Relaxed point defects in MgZnS2 (Pna21)

Each is one defect in a periodic cell, named by the atoms that it adds and removes. Nearby atoms may have rearranged, and its site needn't be the most stable one. Unless it was free, the lattice is the bulk crystal's, which may come from another functional.

One Zn vacancy (Mg16S32Zn15), relaxed in r2SCAN+rVV10:
63
Lattice="-6.7518 -7.8167 6.3428 0 -15.6333 12.6856 13.5036 15.6333 0" pbc="T T T"
S 4.005 2.791 2.388
S 10.738 10.704 2.394
Mg -0.657 -1.092 3.205
Zn 2.866 0.929 3.204
Mg 6.115 6.833 3.206
Zn 9.618 8.833 3.195
S -0.428 -4.872 5.483
S 2.87 0.988 5.521
S 6.261 3.067 5.495
S 9.615 8.769 5.523
S 2.803 -2.862 5.622
S -0.589 -1.055 5.64
S 9.506 4.991 5.635
S 6.171 6.937 5.656
Mg 0.647 -6.9 6.266
Mg -2.723 -4.844 6.275
Zn 0.573 -2.951 6.341
Zn 3.953 -0.915 6.303
Mg 7.299 0.986 6.297
Mg 3.956 3.025 6.274
Zn 10.737 6.868 6.296
Zn 7.281 4.983 6.35
S -2.833 -8.761 8.646
S 0.571 -6.831 8.73
S 0.462 -2.984 8.681
S 3.773 -0.934 8.659
S 7.258 4.784 8.678
S 7.388 0.989 8.763
S 10.705 2.881 8.775
S 3.886 -4.996 8.947
Mg 6.111 -1.053 9.18
Mg -3.969 -10.724 9.521
Zn 2.747 -6.94 9.541
Zn -0.538 -4.919 9.508
Zn 6.206 2.871 9.499
Mg 2.723 -2.937 9.553
Zn 9.585 0.951 9.561
Mg -0.61 -8.773 9.655
S 9.495 -2.826 11.736
S 6.163 -1.047 11.721
S -3.752 -14.589 11.89
S 2.859 -6.93 11.864
S 2.798 -10.716 12.029
S -0.619 -8.807 12.04
S 6.233 -4.831 11.99
Mg 3.867 -4.879 12.639
Zn 7.339 -2.838 12.618
Zn 10.663 -0.973 12.642
Zn 3.918 -8.861 12.666
Mg 7.364 -6.902 12.677
S -0.191 -12.106 12.845
Mg 0.643 -14.524 12.883
Mg -2.691 -12.563 12.881
S 0.274 -11.221 14.726
S -2.916 -16.618 14.989
S 3.846 -8.754 15.026
S 7.302 -2.901 14.976
S 7.356 -6.797 15.157
Zn 6.209 -4.854 15.168
S 0.599 -14.743 15.293
Mg 2.739 -10.855 15.548
Mg -3.947 -18.605 15.99
Zn -0.666 -12.943 16.038
